AgAl4Si (P4/mmm)

This crystal was built from PtAl4Si (P4/mmm; itself a constructed crystal) by replacing Pt by Ag.

How was it computed?
r2SCAN: meta-GGA DFT (our DFT code), gave the structure
HSE06: hybrid DFT (our DFT code), relaxed for itself
PBEsol: plane-wave DFT (our DFT code), relaxed for itself

Computing times, on virtual CPUs of a shared AMD EPYC server
Method | k-points | One run
r2SCAN (our DFT code) | 9×9×7 | 29 s on 1 CPU
r2SCAN (VASP) | 9×9×7 | not given
PBEsol (our DFT code) | 9×9×7 | 13 s on 1 CPU
SCAN+rVV10 (VASP) | 9×9×7 | not given
r2SCAN+rVV10 (VASP) | 9×9×7 | not given
HSE06 (our DFT code) | 7×7×6 | 34 s on 2 CPUs
One run is the wall time to compute the 6-atom cell from scratch, at fixed geometry with those k-points, plus any analysis of its bands, orbitals and charges, which differs between methods.

HSE06 tends to make a metal's bands too wide and its moments too large, so a GGA is often nearer to measurement. The density of states is a broadened average over interpolated bands, and can be 20% or more from the value at the Fermi level itself.

Where are the atoms?
data_AgAl4Si
_symmetry_space_group_name_H-M 'P4/mmm'
_symmetry_Int_Tables_number 123
_cell_length_a 4.415
_cell_length_b 4.415
_cell_length_c 5.605
_cell_angle_alpha 90
_cell_angle_beta 90
_cell_angle_gamma 90
loop_
_atom_site_label
_atom_site_fract_x
_atom_site_fract_y
_atom_site_fract_z
Al1 0 0.5 0.2531
Si1 0.5 0.5 0.5
Ag1 0 0 0

What is known of its stability?
At 0 K, r2SCAN finds no imaginary vibration at the zone centre, though HSE06 finds it unstable against strain. In r2SCAN it is unstable against its elements.

What does the calculation predict?
Property | r2SCAN | HSE06 | PBEsol
Formation energy (eV/atom) | 0.068 | 0.077 | 0.033
Volume per atom (Å³) | 18.21 | 18.32 | 18.14
Bulk modulus (GPa) | n/a | n/a | 85
Density of states at E_F (states/eV per atom) | 0.32 | 0.32 | 0.36
Shear modulus (GPa) | n/a | n/a | 31
Debye temperature from elasticity (K) | n/a | n/a | 367

It has no band gap in r2SCAN. It has none in HSE06 either. With 12×12×9 k-points in place of 9×9×7, r2SCAN gives a density of states at E_F of 0.28 states/eV per atom. RPA@r2SCAN in the program VASP has no result, as it didn't converge within the allowed steps.